Relaxed structures from a DFT study of these cases:
- B on Si's site in MoSi2 (I4/mmm)
- off-center B on Mo's site in MoSi2 (I4/mmm)
- interstitial B in MoSi2 (I4/mmm)

They can include metastable forms and reference structures, such as a clean host or a free molecule. Learned potentials proposed many of the starting structures, and made any amorphous part.

A periodic cell (BMo75Si150), relaxed in r2SCAN:
226
Lattice="-16.0086 0 0 0 16.0086 0 -8.0043 8.0043 -11.7282" pbc="T T T"
Mo -20.794 8.017 -11.724
Mo -11.223 8.017 -11.724
Mo -20.806 11.209 -11.726
Mo -17.606 11.211 -11.726
Mo -14.411 11.211 -11.726
Mo -11.212 11.209 -11.726
Mo -20.808 14.408 -11.726
Mo -17.607 14.408 -11.724
Mo -14.41 14.408 -11.724
Mo -11.209 14.408 -11.726
Mo -20.806 17.606 -11.726
Mo -17.606 17.605 -11.726
Mo -14.411 17.605 -11.726
Mo -11.212 17.606 -11.726
Mo -20.794 20.799 -11.724
Mo -11.223 20.799 -11.724
Si -22.412 9.604 -10.441
Si -19.192 9.622 -10.433
Si -16.009 9.61 -10.438
Si -12.825 9.622 -10.433
Si -9.605 9.604 -10.441
Si -22.41 12.81 -10.438
Si -19.206 12.811 -10.436
Si -16.009 12.81 -10.436
Si -12.811 12.811 -10.436
Si -9.607 12.81 -10.438
Si -22.41 16.006 -10.438
Si -19.206 16.005 -10.436
Si -16.009 16.005 -10.436
Si -12.811 16.005 -10.436
Si -9.607 16.006 -10.438
Si -22.412 19.211 -10.441
Si -19.192 19.194 -10.433
Si -16.009 19.205 -10.438
Si -12.825 19.194 -10.433
Si -9.605 19.211 -10.441
Si -22.399 22.412 -10.429
Si -19.192 22.412 -10.433
Si -16.009 22.412 -10.44
Si -12.825 22.412 -10.433
Si -9.618 22.412 -10.429
Si -20.803 8.01 -9.105
Si -17.606 8.006 -9.105
Si -14.411 8.006 -9.105
Si -11.214 8.01 -9.105
Si -8.004 8.01 -9.115
Si -20.811 11.208 -9.105
Si -17.606 11.211 -9.102
Si -14.411 11.211 -9.102
Si -11.206 11.208 -9.105
Si -8.004 11.21 -9.108
Si -20.81 14.408 -9.104
Si -17.608 14.408 -9.102
Si -14.409 14.408 -9.102
Si -11.207 14.408 -9.104
Si -8.004 14.408 -9.106
Si -20.811 17.608 -9.105
Si -17.606 17.605 -9.102
Si -14.411 17.605 -9.102
Si -11.206 17.608 -9.105
Si -8.004 17.606 -9.108
Si -20.803 20.806 -9.105
Si -17.606 20.81 -9.105
Si -14.411 20.81 -9.105
Si -11.214 20.806 -9.105
Si -8.004 20.805 -9.115
Mo -19.211 6.403 -7.822
Mo -16.009 6.403 -7.819
Mo -12.806 6.403 -7.822
Mo -9.602 6.403 -7.834
Mo -6.406 6.403 -7.834
Mo -19.21 9.605 -7.819
Mo -16.009 9.606 -7.816
Mo -12.807 9.605 -7.819
Mo -9.604 9.602 -7.826
Mo -6.405 9.602 -7.826
Mo -19.207 12.808 -7.811
Mo -16.009 12.81 -7.804
Mo -12.81 12.808 -7.811
Mo -9.606 12.806 -7.819
Mo -6.403 12.806 -7.819
Mo -19.207 16.007 -7.811
Mo -16.009 16.006 -7.804
Mo -12.81 16.007 -7.811
Mo -9.606 16.009 -7.819
Mo -6.403 16.009 -7.819
Mo -19.21 19.211 -7.819
Mo -16.009 19.209 -7.816
Mo -12.807 19.211 -7.819
Mo -9.604 19.213 -7.826
Mo -6.405 19.213 -7.826
Si -17.611 4.806 -6.533
Si -14.406 4.806 -6.533
Si -11.201 4.806 -6.535
Si -8.004 4.804 -6.536
Si -4.807 4.806 -6.535
Si -17.611 8.001 -6.533
Si -14.406 8.001 -6.533
Si -11.201 8.001 -6.535
Si -8.004 8.003 -6.536
Si -4.807 8.001 -6.535
Si -17.615 11.198 -6.533
Si -14.402 11.198 -6.533
Si -11.204 11.206 -6.533
Si -8.004 11.205 -6.534
Si -4.804 11.206 -6.533
Si -17.616 14.408 -6.522
Si -14.402 14.408 -6.522
Si -11.202 14.408 -6.53
Si -8.004 14.408 -6.532
Si -4.806 14.408 -6.53
Si -17.615 17.617 -6.533
Si -14.402 17.617 -6.533
Si -11.204 17.61 -6.533
Si -8.004 17.611 -6.534
Si -4.804 17.61 -6.533
Si -19.215 6.403 -5.199
Si -16.009 6.403 -5.198
Si -12.802 6.403 -5.199
Si -9.602 6.403 -5.202
Si -6.407 6.403 -5.202
Si -19.227 9.587 -5.205
Si -16.009 9.587 -5.204
Si -12.79 9.587 -5.205
Si -9.601 9.601 -5.202
Si -6.407 9.601 -5.202
Si -19.209 12.807 -5.196
Si -16.009 12.794 -5.208
Si -12.808 12.807 -5.196
Si -9.602 12.805 -5.199
Si -6.406 12.805 -5.199
Si -19.209 16.008 -5.196
Si -16.009 16.022 -5.208
Si -12.808 16.008 -5.196
Si -9.602 16.011 -5.199
Si -6.406 16.011 -5.199
Si -19.227 19.229 -5.205
Si -16.009 19.228 -5.204
Si -12.79 19.229 -5.205
Si -9.601 19.214 -5.202
Si -6.407 19.214 -5.202
Mo -17.613 4.805 -3.91
Mo -14.405 4.805 -3.91
Mo -11.201 4.806 -3.912
Mo -8.004 4.805 -3.914
Mo -4.807 4.806 -3.912
Mo -17.613 8.002 -3.91
Mo -14.405 8.002 -3.91
Mo -11.201 8.001 -3.912
Mo -8.004 8.002 -3.914
Mo -4.807 8.001 -3.912
Mo -17.622 11.189 -3.914
Mo -14.395 11.189 -3.914
Mo -11.203 11.2 -3.912
Mo -8.004 11.203 -3.912
Mo -4.806 11.2 -3.912
Mo -17.586 14.408 -3.863
Mo -14.432 14.408 -3.863
Mo -11.211 14.408 -3.909
Mo -8.004 14.408 -3.91
Mo -4.798 14.408 -3.909
Mo -17.622 17.626 -3.914
Mo -14.395 17.626 -3.914
Mo -11.203 17.615 -3.912
Mo -8.004 17.612 -3.912
Mo -4.806 17.615 -3.912
Si -16.009 12.546 -2.67
Si -16.009 16.27 -2.67
Si -16.009 3.238 -2.621
Si -12.794 3.217 -2.622
Si -9.6 3.208 -2.624
Si -6.408 3.208 -2.624
Si -3.214 3.217 -2.622
Si -16.009 6.403 -2.621
Si -12.801 6.403 -2.622
Si -9.601 6.403 -2.622
Si -6.408 6.403 -2.622
Si -3.208 6.403 -2.622
Si -16.009 9.568 -2.621
Si -12.794 9.589 -2.622
Si -9.6 9.599 -2.624
Si -6.408 9.599 -2.624
Si -3.214 9.589 -2.622
Si -12.776 12.779 -2.634
Si -9.598 12.801 -2.626
Si -6.411 12.801 -2.626
Si -3.233 12.779 -2.634
Si -12.776 16.036 -2.634
Si -9.598 16.015 -2.626
Si -6.411 16.015 -2.626
Si -3.233 16.036 -2.634
B -16.009 14.408 -1.955
Si -14.38 1.632 -1.275
Si -11.19 1.613 -1.287
Si -8.004 1.607 -1.288
Si -4.818 1.613 -1.287
Si -1.629 1.632 -1.275
Si -14.402 4.81 -1.284
Si -11.2 4.807 -1.286
Si -8.004 4.807 -1.287
Si -4.809 4.807 -1.286
Si -1.607 4.81 -1.284
Si -14.402 7.997 -1.284
Si -11.2 7.999 -1.286
Si -8.004 8 -1.287
Si -4.809 7.999 -1.286
Si -1.607 7.997 -1.284
Si -14.38 11.175 -1.275
Si -11.19 11.193 -1.287
Si -8.004 11.2 -1.288
Si -4.818 11.193 -1.287
Si -1.629 11.175 -1.275
Si -11.169 14.408 -1.288
Si -8.004 14.408 -1.288
Si -4.839 14.408 -1.288
Si -14.147 14.408 -1.239
Si -1.862 14.408 -1.239
Mo -9.603 0.003 0
Mo -6.405 0.003 0
Mo 0 3.197 -0.001
Mo 0 6.403 0
Mo 0 9.61 -0.001
Mo -16.009 12.831 -0.046
Mo -9.603 12.804 0
Mo -6.405 12.804 0
Mo -16.009 15.985 -0.046

A periodic cell (BMo74Si150), relaxed in r2SCAN:
225
Lattice="-16.0086 0 0 0 16.0086 0 -8.0043 8.0043 -11.7282" pbc="T T T"
Mo -11.219 11.219 -11.726
Mo -8.021 11.25 -11.719
Mo -20.808 14.412 -11.727
Mo -17.608 14.409 -11.727
Mo -8.007 14.404 -11.726
Mo -20.808 17.606 -11.727
Mo -17.608 17.608 -11.727
Mo -8.007 17.613 -11.726
Mo -11.219 20.798 -11.726
Mo -8.021 20.767 -11.719
Si -22.46 9.619 -10.455
Si -9.549 9.564 -10.48
Si -22.46 22.398 -10.455
Si -9.549 22.453 -10.48
Si -19.232 9.609 -10.444
Si -16.013 9.607 -10.442
Si -12.805 9.616 -10.435
Si -22.407 12.824 -10.428
Si -19.204 12.818 -10.435
Si -16.01 12.807 -10.44
Si -12.814 12.812 -10.439
Si -9.621 12.819 -10.431
Si -22.412 16.009 -10.438
Si -19.206 16.009 -10.437
Si -16.008 16.009 -10.44
Si -12.81 16.009 -10.441
Si -9.61 16.009 -10.439
Si -22.407 19.194 -10.428
Si -19.204 19.199 -10.435
Si -16.01 19.21 -10.44
Si -12.814 19.205 -10.439
Si -9.621 19.198 -10.431
Si -19.232 22.408 -10.444
Si -16.013 22.41 -10.442
Si -12.805 22.401 -10.435
Si -20.813 8.004 -9.114
Si -17.616 8.004 -9.109
Si -14.408 8.004 -9.107
Si -11.206 8.004 -9.113
Si -8.012 8.004 -9.114
Si -20.819 11.205 -9.107
Si -17.614 11.204 -9.108
Si -14.41 11.206 -9.108
Si -11.191 11.191 -9.115
Si -8.015 11.224 -9.105
Si -20.808 14.412 -9.101
Si -17.605 14.409 -9.103
Si -14.408 14.407 -9.106
Si -11.211 14.41 -9.106
Si -8.006 14.411 -9.102
Si -20.808 17.605 -9.101
Si -17.605 17.608 -9.103
Si -14.408 17.61 -9.106
Si -11.211 17.608 -9.106
Si -8.006 17.606 -9.102
Si -20.819 20.812 -9.107
Si -17.614 20.813 -9.108
Si -14.41 20.811 -9.108
Si -11.191 20.826 -9.115
Si -8.015 20.793 -9.105
Mo -19.216 6.401 -7.82
Mo -16.013 6.404 -7.822
Mo -12.807 6.404 -7.819
Mo -9.601 6.405 -7.827
Mo -6.411 6.402 -7.831
Mo -19.216 9.607 -7.82
Mo -16.013 9.604 -7.822
Mo -12.807 9.605 -7.819
Mo -9.601 9.604 -7.827
Mo -6.411 9.606 -7.831
Mo -19.21 12.809 -7.816
Mo -16.01 12.806 -7.816
Mo -12.805 12.803 -7.822
Mo -9.607 12.81 -7.814
Mo -6.401 12.812 -7.813
Mo -19.204 16.009 -7.808
Mo -16.008 16.009 -7.814
Mo -12.804 16.009 -7.822
Mo -9.605 16.009 -7.817
Mo -6.4 16.009 -7.815
Mo -19.21 19.208 -7.816
Mo -16.01 19.211 -7.816
Mo -12.805 19.215 -7.822
Mo -9.607 19.207 -7.814
Mo -6.401 19.205 -7.813
Si -17.613 4.805 -6.533
Si -14.406 4.808 -6.535
Si -11.202 4.807 -6.536
Si -8.003 4.797 -6.53
Si -4.804 4.801 -6.53
Si -17.614 8.004 -6.534
Si -14.408 8.004 -6.533
Si -11.208 8.004 -6.534
Si -8.005 8.004 -6.544
Si -4.804 8.004 -6.534
Si -17.613 11.203 -6.533
Si -14.406 11.2 -6.535
Si -11.202 11.202 -6.536
Si -8.003 11.211 -6.53
Si -4.804 11.208 -6.53
Si -17.606 14.407 -6.522
Si -14.4 14.4 -6.536
Si -11.205 14.406 -6.534
Si -8.003 14.409 -6.528
Si -4.799 14.409 -6.525
Si -17.606 17.61 -6.522
Si -14.4 17.617 -6.536
Si -11.205 17.611 -6.534
Si -8.003 17.608 -6.528
Si -4.799 17.608 -6.525
Si -19.215 6.404 -5.2
Si -16.01 6.407 -5.2
Si -12.805 6.406 -5.201
Si -9.602 6.405 -5.204
Si -6.403 6.402 -5.201
Si -19.215 9.605 -5.2
Si -16.01 9.602 -5.2
Si -12.805 9.602 -5.201
Si -9.602 9.603 -5.204
Si -6.403 9.607 -5.201
Si -19.209 12.805 -5.192
Si -16.004 12.795 -5.2
Si -12.804 12.796 -5.211
Si -9.601 12.804 -5.199
Si -6.401 12.808 -5.195
Si -19.202 16.009 -5.183
Si -15.976 16.009 -5.209
Si -12.809 16.009 -5.211
Si -9.601 16.009 -5.2
Si -6.4 16.009 -5.194
Si -19.209 19.212 -5.192
Si -16.004 19.222 -5.2
Si -12.804 19.221 -5.211
Si -9.601 19.214 -5.199
Si -6.401 19.209 -5.195
Mo -17.613 4.804 -3.912
Mo -14.406 4.811 -3.911
Mo -11.201 4.808 -3.913
Mo -8.003 4.804 -3.911
Mo -4.802 4.802 -3.908
Mo -17.612 8.004 -3.911
Mo -14.408 8.004 -3.91
Mo -11.202 8.004 -3.913
Mo -8.003 8.004 -3.918
Mo -4.806 8.004 -3.913
Mo -17.613 11.205 -3.912
Mo -14.406 11.198 -3.911
Mo -11.201 11.201 -3.913
Mo -8.003 11.205 -3.911
Mo -4.802 11.207 -3.908
Mo -17.585 14.421 -3.869
Mo -14.388 14.378 -3.928
Mo -11.203 14.403 -3.913
Mo -8.002 14.408 -3.908
Mo -4.797 14.407 -3.906
Mo -17.585 17.596 -3.869
Mo -14.388 17.639 -3.928
Mo -11.203 17.614 -3.913
Mo -8.002 17.609 -3.908
Mo -4.797 17.611 -3.906
Si -15.974 16.009 -2.665
Si -12.773 16.009 -2.655
Si -16.019 3.231 -2.619
Si -12.778 3.228 -2.642
Si -9.6 3.206 -2.623
Si -6.405 3.204 -2.621
Si -3.201 3.202 -2.615
Si -16.013 6.41 -2.625
Si -12.802 6.411 -2.624
Si -9.602 6.406 -2.624
Si -6.404 6.403 -2.623
Si -3.208 6.408 -2.623
Si -16.013 9.598 -2.625
Si -12.802 9.598 -2.624
Si -9.602 9.603 -2.624
Si -6.404 9.605 -2.623
Si -3.208 9.601 -2.623
Si -16.019 12.778 -2.619
Si -12.778 12.781 -2.642
Si -9.6 12.803 -2.623
Si -6.405 12.805 -2.621
Si -3.201 12.806 -2.615
Si -9.605 16.009 -2.625
Si -6.401 16.009 -2.621
Si -3.202 16.009 -2.605
Si -11.21 1.618 -1.293
Si -8.007 1.602 -1.286
Si -4.806 1.612 -1.287
Si -14.403 1.812 -1.33
Si -14.405 4.831 -1.291
Si -11.2 4.814 -1.286
Si -8.004 4.804 -1.287
Si -4.805 4.804 -1.285
Si -1.618 4.816 -1.291
Si -14.409 8.004 -1.287
Si -11.202 8.004 -1.287
Si -8.003 8.004 -1.289
Si -4.808 8.004 -1.288
Si -1.607 8.004 -1.287
Si -14.405 11.177 -1.291
Si -11.2 11.195 -1.286
Si -8.004 11.205 -1.287
Si -4.805 11.204 -1.285
Si -1.618 11.193 -1.291
Si -14.403 14.197 -1.33
Si -11.21 14.391 -1.293
Si -8.007 14.406 -1.286
Si -4.806 14.396 -1.287
Si -1.638 1.637 -1.242
Si -1.638 14.371 -1.242
B -14.955 16.009 -0.887
Mo -12.84 0 -0.002
Mo -6.393 0 -0.001
Mo -3.195 0 0.001
Mo -12.811 3.217 0
Mo -9.611 3.203 0
Mo -6.41 3.201 0.001
Mo -6.406 6.404 0
Mo -3.205 6.408 0.001
Mo -6.406 9.604 0
Mo -3.205 9.601 0.001
Mo -12.811 12.792 0
Mo -9.611 12.805 0
Mo -6.41 12.807 0.001
Mo -9.628 16.009 -0.005

A periodic cell (BMo75Si149), relaxed in r2SCAN:
225
Lattice="-16.0086 0 0 0 16.0086 0 -8.0043 8.0043 -11.7282" pbc="T T T"
Si -9.605 22.412 -10.496
Si -22.421 9.596 -10.444
Si -19.212 9.604 -10.44
Si -16.007 9.604 -10.44
Si -12.798 9.596 -10.444
Si -9.605 9.597 -10.445
Si -22.413 12.805 -10.44
Si -19.211 12.806 -10.441
Si -16.008 12.806 -10.441
Si -12.806 12.805 -10.44
Si -9.605 12.805 -10.44
Si -22.413 16.01 -10.44
Si -19.211 16.01 -10.441
Si -16.008 16.01 -10.441
Si -12.806 16.01 -10.44
Si -9.605 16.01 -10.44
Si -22.421 19.22 -10.444
Si -19.212 19.211 -10.44
Si -16.007 19.211 -10.44
Si -12.798 19.22 -10.444
Si -9.605 19.218 -10.445
Si -22.42 22.412 -10.445
Si -19.212 22.412 -10.44
Si -16.007 22.412 -10.44
Si -12.799 22.412 -10.445
Si -20.814 8.004 -9.108
Si -17.609 8.005 -9.107
Si -14.405 8.004 -9.108
Si -11.199 7.997 -9.115
Si -8.012 7.997 -9.115
Si -20.813 11.204 -9.108
Si -17.609 11.206 -9.107
Si -14.406 11.204 -9.108
Si -11.206 11.204 -9.108
Si -8.005 11.204 -9.108
Si -20.811 14.408 -9.107
Si -17.609 14.408 -9.105
Si -14.408 14.408 -9.107
Si -11.206 14.408 -9.107
Si -8.004 14.408 -9.107
Si -20.813 17.612 -9.108
Si -17.609 17.609 -9.107
Si -14.406 17.612 -9.108
Si -11.206 17.612 -9.108
Si -8.005 17.612 -9.108
Si -20.814 20.812 -9.108
Si -17.609 20.811 -9.107
Si -14.405 20.812 -9.108
Si -11.199 20.818 -9.115
Si -8.012 20.818 -9.115
Mo -19.21 6.403 -7.819
Mo -16.008 6.403 -7.819
Mo -12.806 6.403 -7.82
Mo -9.605 6.403 -7.816
Mo -6.404 6.403 -7.82
Mo -19.21 9.605 -7.819
Mo -16.008 9.605 -7.819
Mo -12.806 9.604 -7.82
Mo -9.605 9.604 -7.82
Mo -6.405 9.604 -7.82
Mo -19.211 12.807 -7.82
Mo -16.008 12.807 -7.82
Mo -12.807 12.807 -7.819
Mo -9.605 12.807 -7.819
Mo -6.404 12.807 -7.819
Mo -19.211 16.009 -7.82
Mo -16.008 16.009 -7.82
Mo -12.807 16.009 -7.819
Mo -9.605 16.009 -7.819
Mo -6.404 16.009 -7.819
Mo -19.21 19.21 -7.819
Mo -16.008 19.21 -7.819
Mo -12.806 19.211 -7.82
Mo -9.605 19.211 -7.82
Mo -6.405 19.211 -7.82
Si -17.609 4.801 -6.53
Si -14.407 4.802 -6.531
Si -11.206 4.802 -6.532
Si -8.004 4.802 -6.532
Si -4.803 4.802 -6.531
Si -17.609 8.005 -6.53
Si -14.407 8.005 -6.531
Si -11.206 8.004 -6.532
Si -8.004 8.004 -6.532
Si -4.803 8.005 -6.531
Si -17.609 11.21 -6.529
Si -14.409 11.207 -6.529
Si -11.207 11.205 -6.531
Si -8.004 11.205 -6.531
Si -4.801 11.207 -6.529
Si -17.609 14.408 -6.522
Si -14.411 14.408 -6.529
Si -11.207 14.408 -6.53
Si -8.003 14.408 -6.53
Si -4.799 14.408 -6.529
Si -17.609 17.606 -6.529
Si -14.409 17.608 -6.529
Si -11.207 17.61 -6.531
Si -8.004 17.61 -6.531
Si -4.801 17.608 -6.529
Si -19.21 6.403 -5.197
Si -16.009 6.403 -5.197
Si -12.807 6.403 -5.198
Si -9.605 6.403 -5.199
Si -6.403 6.403 -5.198
Si -19.209 9.61 -5.195
Si -16.01 9.61 -5.195
Si -12.812 9.61 -5.195
Si -9.605 9.606 -5.198
Si -6.398 9.61 -5.195
Si -19.21 12.807 -5.188
Si -16.009 12.807 -5.188
Si -12.812 12.808 -5.195
Si -9.605 12.808 -5.197
Si -6.398 12.808 -5.195
Si -19.21 16.008 -5.188
Si -16.009 16.008 -5.188
Si -12.812 16.007 -5.195
Si -9.605 16.008 -5.197
Si -6.398 16.007 -5.195
Si -19.209 19.205 -5.195
Si -16.01 19.205 -5.195
Si -12.812 19.205 -5.195
Si -9.605 19.21 -5.198
Si -6.398 19.205 -5.195
Mo -17.609 4.802 -3.909
Mo -14.409 4.802 -3.909
Mo -11.207 4.802 -3.909
Mo -8.003 4.802 -3.909
Mo -4.801 4.802 -3.909
Mo -17.609 8.005 -3.909
Mo -14.409 8.005 -3.909
Mo -11.207 8.005 -3.909
Mo -8.003 8.005 -3.909
Mo -4.801 8.005 -3.909
Mo -17.609 11.21 -3.907
Mo -14.411 11.21 -3.907
Mo -11.206 11.207 -3.909
Mo -8.004 11.207 -3.909
Mo -4.799 11.21 -3.907
Mo -17.609 14.408 -3.917
Mo -14.411 14.408 -3.907
Mo -11.207 14.408 -3.909
Mo -8.004 14.408 -3.909
Mo -4.799 14.408 -3.907
Mo -17.609 17.606 -3.907
Mo -14.411 17.606 -3.907
Mo -11.206 17.608 -3.909
Mo -8.004 17.608 -3.909
Mo -4.799 17.606 -3.907
Si -16.01 3.192 -2.621
Si -12.811 3.198 -2.62
Si -9.605 3.2 -2.621
Si -6.4 3.198 -2.62
Si -3.2 3.192 -2.621
Si -16.009 6.403 -2.621
Si -12.808 6.403 -2.621
Si -9.605 6.403 -2.622
Si -6.402 6.403 -2.621
Si -3.201 6.403 -2.621
Si -16.01 9.615 -2.621
Si -12.811 9.609 -2.62
Si -9.605 9.607 -2.621
Si -6.4 9.609 -2.62
Si -3.2 9.615 -2.621
Si -12.816 12.809 -2.621
Si -9.605 12.807 -2.621
Si -6.394 12.809 -2.621
Si -16.069 12.867 -2.584
Si -3.141 12.867 -2.584
Si -16.069 15.948 -2.584
Si -3.141 15.948 -2.584
Si -12.816 16.007 -2.621
Si -9.605 16.008 -2.621
Si -6.394 16.007 -2.621
Si -14.42 1.588 -1.292
Si -11.209 1.599 -1.289
Si -8.002 1.599 -1.289
Si -4.79 1.588 -1.292
Si -1.601 1.592 -1.29
Si -14.41 4.8 -1.289
Si -11.207 4.801 -1.288
Si -8.003 4.801 -1.288
Si -4.8 4.8 -1.289
Si -1.601 4.8 -1.289
Si -14.41 8.007 -1.289
Si -11.207 8.006 -1.288
Si -8.003 8.006 -1.288
Si -4.8 8.007 -1.289
Si -1.601 8.007 -1.289
Si -14.42 11.219 -1.292
Si -11.209 11.208 -1.289
Si -8.002 11.208 -1.289
Si -4.79 11.219 -1.292
Si -1.601 11.215 -1.29
Si -14.417 14.408 -1.29
Si -11.208 14.408 -1.289
Si -8.002 14.408 -1.289
Si -4.794 14.408 -1.29
B -1.601 14.408 -1.145
Mo -12.809 -0.001 0
Mo -9.605 0 0
Mo -6.401 -0.001 0
Mo -12.809 3.199 -0.001
Mo -9.605 3.201 0
Mo -6.401 3.199 -0.001
Mo -3.2 3.2 0
Mo -0.001 3.2 0
Mo -12.808 6.403 0
Mo -9.605 6.403 -0.001
Mo -6.402 6.403 0
Mo -3.201 6.403 0
Mo 0 6.403 0
Mo -12.809 9.608 -0.001
Mo -9.605 9.606 0
Mo -6.401 9.608 -0.001
Mo -3.2 9.607 0
Mo -0.001 9.607 0
Mo -12.809 12.808 0
Mo -9.605 12.807 0
Mo -6.401 12.808 0
Mo -3.187 12.822 -0.012
Mo -0.015 12.822 -0.012
Mo -3.187 15.994 -0.012
Mo -0.015 15.994 -0.012
